Relaxed surfaces of Sc24B32F3Mg8 (P3m1)

Miller indices refer to the conventional cell with roughly a = 6.3 Å, c = 25.3 Å. A slab's termination, or an adsorbate's site, needn't be the most stable one. Unless it was free, the lattice is the bulk crystal's, which may come from another functional.

A (0001) slab (32 B, 3 F, 8 Mg and 24 Sc atoms, net moment 4.5 μB), relaxed in r2SCAN with the first 44 atoms held:
67
Lattice="6.319 0 0 -3.1595 5.4724 0 0 0 38.2798" pbc="T T F"
Sc -1.575 2.739 12.743
Sc 1.575 2.739 12.743
Sc 0 5.467 12.743
Sc 0 0 12.803
Sc 0 1.823 15.538
Sc 3.16 1.824 15.53
Sc -1.58 4.561 15.538
Sc 1.58 4.561 15.538
B 3.16 0 17.248
B -1.58 2.736 17.248
B 1.58 2.736 17.248
B 0 0 17.252
B 1.58 0.912 17.263
B 4.739 0.912 17.263
B 0 3.648 17.266
B 3.16 3.648 17.263
Sc 0 1.824 19.031
Sc 3.16 1.824 19.03
Sc -1.58 4.56 19.031
Sc 1.58 4.56 19.031
B 0 0 20.792
B 3.16 0 20.79
B 1.58 0.912 20.79
B 4.739 0.912 20.79
B -1.58 2.736 20.79
B 1.58 2.736 20.79
B 0 3.648 20.792
B 3.16 3.648 20.79
Sc 0 1.824 22.55
Sc 3.16 1.824 22.547
Sc -1.58 4.56 22.55
Sc 1.58 4.56 22.55
B 0 0 24.319
B 3.16 0 24.314
B 1.58 0.912 24.311
B 4.739 0.912 24.311
B -1.58 2.736 24.314
B 1.58 2.736 24.314
B 0 3.648 24.317
B 3.16 3.648 24.311
Sc 0 1.822 26.065
Sc 3.16 1.824 26.054
Sc -1.581 4.561 26.065
Sc 1.581 4.561 26.065
Mg 0 0 7.433
Mg -1.579 2.737 7.431
Mg 1.579 2.737 7.431
Mg 0 5.471 7.431
Mg 0 1.819 10.076
Mg 3.16 1.824 10.062
Mg -1.584 4.563 10.076
Mg 1.584 4.563 10.076
B 3.16 0.007 27.802
B 1.586 2.733 27.802
B 4.733 2.733 27.802
B 0 0 27.853
B 1.581 0.913 27.882
B 4.738 0.913 27.882
B 0 3.648 27.861
B 3.16 3.647 27.882
Sc 0 1.866 29.53
Sc -1.544 4.54 29.53
Sc 1.544 4.54 29.53
Sc 3.16 1.824 29.55
F -1.552 2.752 30.758
F 1.552 2.752 30.758
F 0 5.44 30.758

A (01-13) slab (96 B, 9 F, 24 Mg and 72 Sc atoms, net moment 15.7 μB), relaxed in r2SCAN with the first 71 atoms held:
201
Lattice="6.319 0 0 -3.1595 30.1637 0 0 0 28.2831" pbc="T T F"
B 3.16 19.264 11.635
B 0 19.234 11.651
B 1.58 6.908 12.041
B 4.739 6.908 12.041
Sc 0 4.965 12.215
Sc 3.16 4.958 12.219
F -1.53 23.238 12.284
F 1.53 23.238 12.284
B 0 11.356 12.417
B 3.16 11.358 12.416
Sc 1.58 9.384 12.609
Sc 4.739 9.384 12.609
B 0 7.395 12.812
B 3.16 7.392 12.814
B -1.58 15.799 12.796
B 1.58 15.799 12.796
Mg -1.563 29.079 12.866
Mg 1.563 29.079 12.866
Sc 1.575 2.122 12.969
Sc 4.744 2.122 12.969
Sc 0 13.823 12.991
Sc 3.16 13.825 12.989
B 0 20.283 13.149
B 1.58 11.853 13.182
B 4.739 11.853 13.182
B 3.16 20.286 13.151
Sc -1.581 18.263 13.371
Sc 1.581 18.263 13.371
Mg 3.16 26.471 13.474
B 0 16.298 13.559
B 3.16 16.302 13.557
Mg 0 26.358 13.556
Sc 0 22.644 13.787
Sc 3.16 22.632 13.799
B -1.582 20.726 13.95
B 1.582 20.726 13.95
B 0 8.398 14.336
B 3.16 8.4 14.335
Sc 1.579 6.454 14.51
Sc 4.74 6.454 14.51
B 1.58 12.845 14.712
B 4.739 12.845 14.712
F 3.16 24.774 14.652
Sc 0 10.872 14.905
Sc 3.16 10.874 14.904
B 1.58 8.882 15.109
B 4.739 8.882 15.109
B 0 17.294 15.088
B 3.16 17.288 15.091
Mg 0 0.42 15.187
Mg 3.16 0.424 15.161
Sc 0 3.663 15.234
Sc 3.16 3.616 15.271
Sc -1.58 15.315 15.285
Sc 1.58 15.315 15.285
B -1.583 21.772 15.442
B 1.583 21.772 15.442
B 0 13.342 15.477
B 3.16 13.343 15.476
Sc 3.16 19.744 15.673
Sc 0 19.754 15.668
Mg -1.574 27.967 15.778
Mg 1.574 27.967 15.778
B -1.58 17.787 15.855
B 1.58 17.787 15.855
Sc -1.583 24.136 16.087
Sc 1.583 24.136 16.087
B 0 22.242 16.226
B 3.16 22.212 16.242
B 1.58 9.887 16.632
B 4.739 9.887 16.632
Sc 0 2.222 7.356
Sc 3.16 2.221 7.365
B 1.579 3.921 7.688
B 4.74 3.921 7.688
Sc 1.579 6.444 7.985
Sc 4.74 6.444 7.985
B 0 8.333 8.074
B 3.16 8.334 8.075
F -1.567 20.437 8.05
F 1.567 20.437 8.05
Mg -1.593 25.982 8.156
Mg 1.593 25.982 8.156
Sc -1.584 29.28 8.162
Sc 1.584 29.28 8.162
B 0 4.444 8.281
B 3.16 4.445 8.281
Sc 0 10.856 8.368
Sc 3.16 10.856 8.368
B 1.58 12.759 8.451
B 4.739 12.759 8.451
B 1.58 8.861 8.604
B 4.739 8.861 8.604
Sc -1.581 15.278 8.741
Sc 1.581 15.278 8.741
B 0 17.124 8.842
B 3.16 17.134 8.834
Mg 0 23.448 8.879
B 0 13.282 8.977
B 3.16 13.282 8.977
Sc 3.16 19.57 9.043
Mg 3.16 23.361 9.026
Sc 0 19.544 9.064
B -1.578 17.655 9.393
B 1.578 17.655 9.393
B 0 5.447 9.768
B 3.16 5.447 9.769
Sc 1.58 3.465 9.979
Sc 4.739 3.465 9.979
F 0 21.743 10.006
B 1.58 9.913 10.134
B 4.739 9.913 10.134
Sc 3.16 0.6 10.443
Sc 0 7.891 10.371
Sc 3.16 7.89 10.372
Mg 0 27.618 10.449
Mg 3.16 27.573 10.42
Sc 0 0.53 10.487
B 1.58 5.925 10.529
B 4.739 5.925 10.529
B 0 14.338 10.518
B 3.16 14.342 10.517
Sc 1.58 12.332 10.753
Sc 4.739 12.332 10.753
B 0 10.377 10.889
B 3.16 10.377 10.888
B -1.577 18.777 10.88
B 1.577 18.777 10.88
Sc 0 16.756 11.148
Sc 3.16 16.765 11.144
Mg -1.573 25.007 11.187
Mg 1.573 25.007 11.187
B 1.58 14.806 11.271
B 4.739 14.806 11.271
Sc -1.584 21.159 11.484
Sc 1.584 21.159 11.484
Sc 0 7.951 16.849
F -1.623 26.216 16.841
F 1.623 26.216 16.841
Sc 3.16 7.952 16.851
B 0 14.34 17.004
B 3.16 14.339 17.005
Sc 1.58 12.381 17.135
Sc 4.739 12.381 17.135
B 0 10.368 17.389
B 3.16 10.369 17.388
B -1.58 18.769 17.382
B 1.58 18.769 17.382
Sc 0 16.817 17.523
Sc 3.16 16.814 17.524
Mg 1.56 1.893 17.558
Mg 4.759 1.893 17.558
Sc 1.581 5.154 17.658
Sc 4.738 5.154 17.658
B 0 23.243 17.734
B 3.16 23.244 17.733
B 1.58 14.808 17.757
B 4.739 14.808 17.757
Sc -1.577 21.243 17.903
Sc 1.577 21.243 17.903
B 0 19.244 18.138
B 3.16 19.242 18.139
Mg 0 29.422 18.231
Sc 0 25.575 18.324
Sc 3.16 25.597 18.296
Mg 3.16 29.286 18.329
B -1.582 23.691 18.534
B 1.582 23.691 18.534
B 0 11.471 18.906
B 3.16 11.472 18.907
Sc 1.58 9.588 19.141
Sc 4.739 9.588 19.141
F 0 27.606 19.101
B -1.58 15.87 19.297
B 1.58 15.87 19.297
B 1.58 12.016 19.439
B 4.739 12.016 19.439
Sc 0 13.877 19.534
Sc 3.16 13.877 19.534
B 0 20.302 19.665
B 3.16 20.306 19.66
Mg 3.16 3.418 19.847
B 0 16.397 19.821
B 3.16 16.398 19.823
Mg 0 3.407 19.876
Sc 0 6.72 19.862
Sc 3.16 6.722 19.857
Sc -1.58 18.298 19.903
Sc 1.58 18.298 19.903
B -1.574 24.75 19.988
B 1.574 24.75 19.988
B -1.582 20.836 20.204
B 1.582 20.836 20.204
Sc 0 22.704 20.312
Sc 3.16 22.722 20.302
Mg 1.58 0.631 20.554
Mg 4.739 0.631 20.554
B 0 25.233 20.624
B 3.16 25.354 20.579
Sc -1.556 27.009 20.772
Sc 1.556 27.009 20.772

A (10-13) slab (96 B, 9 F, 24 Mg and 72 Sc atoms, net moment 12.3 μB), relaxed in r2SCAN with the first 71 atoms held:
201
Lattice="6.319 0 0 3.1595 30.1637 0 0 0 28.2446" pbc="T T F"
B 3.16 22.664 11.611
B 6.319 22.666 11.613
B 1.583 4.896 12.041
B 4.736 4.896 12.041
F 1.53 8.377 12.093
F 4.789 8.377 12.093
Sc 3.16 6.747 12.157
Sc 6.319 6.762 12.162
B 3.16 0.415 12.398
B 6.319 0.41 12.394
Sc 1.578 2.379 12.583
Sc 4.741 2.379 12.583
B 3.16 4.345 12.769
B 6.319 4.371 12.79
B 4.739 26.131 12.773
B 7.899 26.131 12.773
Sc 3.16 28.102 12.965
Sc 6.319 28.104 12.966
Mg 1.597 13.204 13.072
Mg 4.722 13.204 13.072
B 6.319 21.683 13.149
Mg 1.586 10.092 13.244
Mg 4.733 10.092 13.244
B 3.16 21.685 13.151
B 4.739 30.08 13.161
B 7.899 30.08 13.161
Sc 4.739 23.663 13.347
Sc 7.899 23.663 13.347
B 3.16 25.635 13.538
B 6.319 25.636 13.54
Sc 3.16 19.243 13.741
Sc 6.319 19.236 13.736
Sc 6.319 15.902 13.754
Sc 3.16 15.955 13.782
B 4.739 21.174 13.906
B 7.899 21.174 13.906
B 3.16 3.405 14.337
B 6.319 3.404 14.34
Sc 1.583 5.27 14.462
Sc 4.736 5.27 14.462
F 3.16 6.841 14.46
B 4.739 29.085 14.69
B 7.899 29.085 14.69
Sc 3.16 0.888 14.881
Sc 6.319 0.88 14.873
B 1.577 2.853 15.068
B 4.742 2.853 15.068
B 3.16 24.644 15.07
B 6.319 24.642 15.069
Sc 4.739 26.614 15.262
Sc 7.899 26.614 15.262
Mg 3.16 11.723 15.385
Mg 6.319 11.699 15.393
B 4.739 20.194 15.445
B 7.899 20.194 15.445
Mg 6.319 8.487 15.46
Mg 3.16 8.608 15.53
B 3.16 28.591 15.457
B 6.319 28.595 15.459
Sc 3.16 22.174 15.642
Sc 6.319 22.172 15.641
B 4.739 24.145 15.834
B 7.899 24.145 15.834
Sc 1.575 14.418 16.042
Sc 4.744 14.418 16.042
Sc 4.739 17.754 16.036
Sc 7.899 17.754 16.036
B 3.16 19.688 16.204
B 6.319 19.685 16.202
B 1.577 1.917 16.632
B 4.742 1.917 16.632
F 1.547 11.211 7.243
F 4.772 11.211 7.243
Sc 3.16 9.625 7.416
Sc 6.319 9.591 7.44
B 1.579 7.909 7.647
B 4.74 7.909 7.647
B 3.16 3.456 8.045
Sc 1.581 5.35 7.957
Sc 4.738 5.35 7.957
B 6.319 3.457 8.055
B 6.319 7.327 8.225
Sc 3.16 0.921 8.343
Sc 6.319 0.922 8.342
B 3.16 7.367 8.251
Mg 1.599 12.896 8.45
Mg 4.72 12.896 8.45
Mg 4.732 16.216 8.401
Mg 7.906 16.216 8.401
B 4.739 29.181 8.427
B 7.899 29.181 8.427
B 1.58 2.922 8.582
B 4.739 2.922 8.582
Sc 4.739 26.664 8.721
Sc 7.899 26.664 8.721
B 3.16 24.781 8.81
B 6.319 24.781 8.81
Sc 3.16 18.992 9.038
Sc 6.319 18.991 9.039
B 3.16 28.656 8.954
B 6.319 28.656 8.954
Sc 3.16 22.385 9.148
Sc 6.319 22.385 9.149
B 4.739 24.251 9.343
B 7.899 24.251 9.343
F 6.319 9.86 9.718
B 3.16 6.373 9.765
B 6.319 6.377 9.763
Sc 1.578 8.272 9.922
Sc 4.741 8.272 9.922
B 1.579 1.863 10.106
B 4.74 1.863 10.106
Sc 3.16 3.874 10.334
Sc 6.319 3.88 10.346
B 1.582 5.829 10.484
B 4.737 5.829 10.484
B 3.16 27.596 10.494
B 6.319 27.598 10.494
Mg 3.16 14.632 10.687
Mg 6.319 14.658 10.662
Sc 4.74 29.604 10.73
Sc 7.898 29.604 10.73
Mg 3.16 11.449 10.803
B 3.16 1.397 10.865
B 6.319 1.399 10.867
Mg 6.319 11.576 10.879
B 4.739 23.165 10.868
B 7.899 23.165 10.868
Sc 3.16 25.173 11.116
Sc 6.319 25.174 11.117
B 4.739 27.128 11.247
B 7.899 27.128 11.247
Sc 4.738 17.451 11.327
Sc 7.9 17.451 11.327
Sc 4.74 20.732 11.389
Sc 7.898 20.732 11.389
F 1.679 5.442 16.612
F 4.64 5.442 16.612
Sc 3.16 3.789 16.816
Sc 6.319 3.843 16.762
B 3.16 27.598 16.979
B 6.319 27.601 16.982
Sc 4.743 29.561 17.113
Sc 7.895 29.561 17.113
B 3.16 1.425 17.394
B 6.319 1.428 17.37
B 4.739 23.168 17.365
B 7.899 23.168 17.365
Sc 3.16 25.124 17.499
Sc 6.319 25.124 17.499
B 3.16 18.724 17.732
B 6.319 18.725 17.732
B 4.74 27.132 17.734
B 7.898 27.132 17.734
Mg 1.563 10.197 17.812
Mg 4.756 10.197 17.812
Sc 4.74 20.679 17.882
Sc 7.898 20.679 17.882
Mg 1.558 7.02 17.95
Mg 4.761 7.02 17.95
B 3.16 22.702 18.119
B 6.319 22.702 18.119
Sc 3.16 16.253 18.253
Sc 6.319 16.258 18.258
Sc 3.16 12.954 18.537
B 4.739 18.224 18.479
B 7.899 18.224 18.479
Sc 6.319 12.986 18.559
B 3.16 0.334 18.902
B 6.319 0.289 18.863
Sc 1.526 2.18 19.16
Sc 4.793 2.18 19.16
B 4.739 26.077 19.274
B 7.899 26.077 19.274
B 4.737 29.94 19.417
B 7.901 29.94 19.417
Sc 3.16 28.065 19.5
Sc 6.319 28.073 19.509
B 3.16 21.649 19.653
B 6.319 21.649 19.652
B 3.16 25.549 19.802
B 6.319 25.55 19.802
Mg 6.319 5.017 19.916
Mg 3.16 5.186 19.902
Sc 4.739 23.648 19.885
Sc 7.899 23.648 19.885
B 4.739 17.22 19.975
B 7.899 17.22 19.975
Mg 3.16 8.533 20.184
Mg 6.319 8.548 20.241
B 4.739 21.12 20.178
B 7.899 21.12 20.178
Sc 3.16 19.219 20.26
Sc 6.319 19.219 20.26
F 6.319 3.044 20.446
B 3.16 16.675 20.555
B 6.319 16.673 20.558
Sc 1.583 11.351 20.731
Sc 4.736 11.351 20.731
Sc 1.579 14.987 20.896
Sc 4.74 14.987 20.896

A (10-12) slab (96 B, 9 F, 24 Mg and 72 Sc atoms, net moment 12.7 μB), relaxed in r2SCAN with the first 106 atoms held:
201
Lattice="6.319 0 0 0 27.5701 0 0 0 31.233" pbc="T T F"
Mg 1.574 14.844 11.698
Mg 4.745 14.844 11.698
B 1.58 1.562 11.912
B 4.739 1.562 11.912
Sc 0 27.156 12.051
Sc 3.16 27.155 12.05
B 0 9.098 12.187
B 3.16 9.127 12.203
B 1.58 25.171 12.186
B 4.739 25.171 12.186
Sc 1.581 7.128 12.331
Sc 4.738 7.128 12.331
B 0 5.162 12.475
B 3.16 5.156 12.473
B 0 24.799 13.019
B 3.16 24.796 13.018
Sc 1.579 22.864 13.176
Sc 4.74 22.864 13.176
B 1.58 4.797 13.311
B 4.739 4.797 13.311
Sc 0 2.815 13.448
Sc 3.16 2.813 13.447
F 0 11.841 13.439
Mg 0 16.809 13.538
Mg 3.16 16.786 13.55
B 1.58 0.838 13.586
B 4.739 0.838 13.586
Sc 1.577 10.292 13.703
Sc 4.742 10.292 13.703
Sc 1.585 19.575 13.738
Sc 4.734 19.575 13.738
B 0 8.432 13.89
B 3.16 8.432 13.893
Mg 3.16 13.63 14.151
Mg 0 13.762 14.2
B 0 0.478 14.424
B 3.16 0.476 14.423
Sc 1.58 26.07 14.563
Sc 4.739 26.07 14.563
B 1.582 8.01 14.702
B 4.737 8.01 14.702
B 0 24.085 14.698
B 3.16 24.087 14.699
Sc 0 6.041 14.845
Sc 3.16 6.032 14.839
B 1.58 4.07 14.984
B 4.739 4.07 14.984
B 1.58 23.71 15.529
B 4.739 23.71 15.529
Sc 0 21.77 15.684
Sc 3.16 21.777 15.688
B 0 3.715 15.824
B 3.16 3.71 15.823
F 1.53 10.789 15.871
F 4.789 10.789 15.871
Sc 1.58 1.729 15.959
Sc 4.739 1.729 15.959
Mg 1.597 15.712 16.034
Mg 4.722 15.712 16.034
B 0 27.322 16.098
B 3.16 27.324 16.099
Sc 0 9.208 16.209
Sc 3.16 9.192 16.206
Sc 0 18.485 16.257
Sc 3.16 18.543 16.275
B 1.583 7.348 16.4
B 4.736 7.348 16.4
Mg 1.586 12.671 16.721
Mg 4.733 12.671 16.721
B 1.58 26.96 16.935
B 4.739 26.96 16.935
Sc 0 24.982 17.073
Sc 3.16 24.984 17.074
B 3.16 6.925 17.21
B 0 6.955 17.226
B 1.58 22.999 17.209
B 4.739 22.999 17.209
Sc 1.578 4.956 17.354
Sc 4.741 4.956 17.354
B 0 2.983 17.495
B 3.16 2.989 17.498
B 0 22.623 18.04
B 3.16 22.626 18.042
Sc 1.58 20.692 18.198
Sc 4.739 20.692 18.198
B 1.58 2.624 18.334
B 4.739 2.624 18.334
Sc 0 0.641 18.47
Sc 3.16 0.643 18.47
F 3.16 9.668 18.462
Mg 0 14.614 18.573
Mg 3.16 14.637 18.561
B 1.58 26.235 18.609
B 4.739 26.235 18.609
Sc 1.583 8.12 18.725
Sc 4.736 8.12 18.725
Sc 1.575 17.403 18.76
Sc 4.744 17.403 18.76
B 0 6.259 18.916
B 3.16 6.259 18.912
Mg 0 11.458 19.173
Mg 3.16 11.589 19.222
B 0 25.874 19.446
B 3.16 25.875 19.447
Sc 1.58 23.897 19.585
Sc 4.739 23.897 19.585
B 0 7.041 7.782
B 3.16 7.046 7.787
B 1.58 6.884 8.19
B 4.739 6.884 8.19
F 3.16 13.854 8.208
Sc 0 4.739 8.369
Sc 3.16 4.743 8.37
Sc 1.615 12.366 8.616
Sc 4.704 12.366 8.616
B 1.58 3.02 8.813
B 4.739 3.02 8.813
Mg 3.16 15.732 9.03
B 0 10.765 9.115
B 3.16 10.754 9.132
Mg 0 15.829 9.082
B 0 2.606 9.447
B 3.16 2.606 9.447
Sc 1.58 0.626 9.484
Sc 4.739 0.626 9.484
Sc 0 8.329 9.792
Sc 3.16 8.332 9.803
B 1.575 10.286 9.767
B 4.744 10.286 9.767
B 0 26.358 9.869
B 3.16 26.356 9.869
B 1.578 6.212 9.95
B 4.741 6.212 9.95
B 1.58 25.934 10.499
B 4.739 25.934 10.499
Sc 0 24.067 10.646
Sc 3.16 24.06 10.648
F 1.635 13.06 10.711
F 4.684 13.06 10.711
B 0 5.88 10.765
B 3.16 5.884 10.767
Mg 1.568 17.905 10.924
Mg 4.751 17.905 10.924
Sc 1.58 3.91 10.993
Sc 4.739 3.91 10.993
B 0 1.874 11.097
B 3.16 1.874 11.097
Sc 0 20.738 11.175
Sc 3.16 20.733 11.206
Sc 0 11.465 11.287
Sc 3.16 11.483 11.311
B 1.576 9.545 11.403
B 4.743 9.545 11.403
B 1.579 5.893 19.744
B 4.74 5.893 19.744
B 0 21.934 19.718
B 3.16 21.933 19.718
Sc 0 3.845 19.787
Sc 3.16 3.849 19.787
B 1.58 1.869 20.001
B 4.739 1.869 20.001
B 1.58 21.557 20.538
B 4.739 21.557 20.538
Sc 0 19.592 20.645
Sc 3.16 19.586 20.642
B 0 1.537 20.782
B 3.16 1.538 20.782
Sc 1.58 27.1 21.007
Sc 4.739 27.1 21.007
Mg 1.567 13.589 21.067
Mg 4.752 13.589 21.067
B 0 25.125 21.149
B 3.16 25.125 21.15
B 1.58 5.023 21.364
B 4.739 5.023 21.364
Sc 0 6.925 21.397
Sc 3.16 6.928 21.411
Sc 0 16.421 21.495
Sc 3.16 16.386 21.465
Mg 1.577 10.03 21.674
Mg 4.742 10.03 21.674
B 1.58 24.691 21.77
B 4.739 24.691 21.77
B 0 4.571 22.014
B 3.16 4.572 22.016
Sc 0 22.829 22.148
Sc 3.16 22.83 22.148
B 1.58 20.813 22.178
B 4.739 20.813 22.178
Sc 1.579 2.808 22.322
Sc 4.74 2.808 22.322
F 1.562 8.075 22.377
F 4.757 8.075 22.377
B 0 20.369 22.847
B 3.16 20.372 22.843
Mg 0 12.325 23.399
Mg 3.16 12.352 23.401
Sc 1.581 18.771 23.463
Sc 4.739 18.771 23.463
Sc 1.577 15.155 23.862
Sc 4.742 15.155 23.862

A (10-11) slab (64 B, 6 F, 16 Mg and 48 Sc atoms, net moment 8.8 μB), relaxed in r2SCAN with the first 53 atoms held:
134
Lattice="6.319 0 0 3.1595 25.8896 0 0 0 26.2711" pbc="T T F"
B 3.16 3.979 11.016
B 6.319 3.977 11.016
Sc 3.16 12.89 11.073
Sc 6.319 12.873 11.074
Sc 1.58 2.065 11.536
Sc 4.739 2.065 11.536
B 1.577 11.102 11.622
B 4.742 11.102 11.622
B 3.16 7.426 11.762
B 6.319 7.421 11.761
Sc 4.734 21.423 11.986
Sc 7.904 21.423 11.986
B 3.16 0.145 12.053
B 6.319 0.147 12.054
Sc 1.58 5.504 12.279
Sc 4.739 5.504 12.279
Mg 3.16 18.651 12.343
Mg 6.319 18.671 12.327
B 6.319 10.844 12.498
B 3.16 10.877 12.508
B 3.16 3.591 12.799
B 6.319 3.594 12.799
B 4.739 25.827 12.942
B 7.899 25.827 12.942
Sc 1.581 8.94 13.021
Sc 4.738 8.94 13.021
F 6.319 13.778 13.194
B 3.16 7.033 13.543
B 6.319 7.039 13.544
Mg 3.16 15.671 13.545
Sc 3.16 23.962 13.472
Sc 6.319 23.954 13.47
Mg 6.319 15.81 13.568
B 1.58 3.399 13.69
B 4.739 3.399 13.69
Sc 1.577 12.31 13.753
Sc 4.742 12.31 13.753
Sc 3.16 1.485 14.21
Sc 6.319 1.487 14.21
B 3.16 10.522 14.301
B 6.319 10.522 14.297
B 1.58 6.843 14.435
B 4.739 6.843 14.435
Sc 6.319 20.843 14.669
Sc 3.16 20.903 14.676
B 4.739 25.456 14.728
B 7.899 25.456 14.728
Sc 3.16 4.924 14.953
Sc 6.319 4.926 14.953
Mg 4.722 18.079 14.989
Mg 7.916 18.079 14.989
B 1.582 10.265 15.177
B 4.737 10.265 15.177
F 3.16 14.659 7.631
B 3.16 4.526 7.823
B 6.319 4.526 7.821
Mg 3.16 16.653 8.092
Mg 6.319 16.762 8.113
B 1.58 4.42 8.264
B 4.739 4.42 8.264
Sc 4.707 13.274 8.304
Sc 7.931 13.274 8.304
B 3.16 8.077 8.557
B 6.319 8.073 8.551
Sc 3.16 2.381 8.831
Sc 6.319 2.382 8.831
B 1.58 7.998 9.026
B 4.739 7.998 9.026
B 3.16 11.785 9.107
B 6.319 11.795 9.096
Sc 6.319 21.815 9.313
Sc 3.16 21.854 9.331
Mg 4.741 19.088 9.538
Mg 7.897 19.088 9.538
B 1.58 0.77 9.589
B 4.739 0.77 9.589
Sc 3.16 6.023 9.636
Sc 6.319 6.019 9.634
B 1.576 11.469 9.848
B 4.743 11.469 9.848
B 1.58 4.105 10.129
B 4.739 4.105 10.129
F 4.688 14.363 10.242
F 7.951 14.363 10.242
B 3.16 0.502 10.299
B 6.319 0.505 10.299
Sc 3.16 9.606 10.341
Sc 6.319 9.601 10.331
Sc 4.735 24.545 10.752
Sc 7.903 24.545 10.752
B 1.579 7.613 10.881
B 4.74 7.613 10.881
Mg 4.735 16.316 10.9
Mg 7.903 16.316 10.9
B 1.58 3.014 15.467
B 4.739 3.014 15.467
Sc 3.16 8.311 15.63
Sc 6.319 8.316 15.628
B 3.16 25.274 15.598
B 6.319 25.273 15.597
Sc 4.741 23.331 16.106
Sc 7.897 23.331 16.106
B 1.58 6.421 16.211
B 4.739 6.421 16.211
B 3.16 2.841 16.322
B 6.319 2.843 16.322
Mg 4.742 14.764 16.282
Mg 7.896 14.764 16.282
Sc 3.16 11.646 16.601
Sc 6.319 11.652 16.619
Sc 1.58 0.916 16.894
Sc 4.739 0.916 16.894
B 1.58 9.773 16.939
B 4.739 9.773 16.939
B 3.16 6.224 17.046
B 6.319 6.225 17.046
F 1.597 12.958 17.337
F 4.722 12.958 17.337
B 3.16 24.882 17.343
B 6.319 24.884 17.343
Sc 4.735 20.295 17.442
Sc 7.903 20.295 17.442
Sc 1.58 4.348 17.534
Sc 4.739 4.348 17.534
Mg 6.319 17.378 17.536
Mg 3.16 17.36 17.56
B 3.16 9.468 17.668
B 6.319 9.47 17.669
B 4.739 24.592 18.089
B 7.899 24.592 18.089
Sc 1.58 7.795 18.306
Sc 4.739 7.795 18.306
Sc 3.16 23.159 18.966
Sc 6.319 23.161 18.97
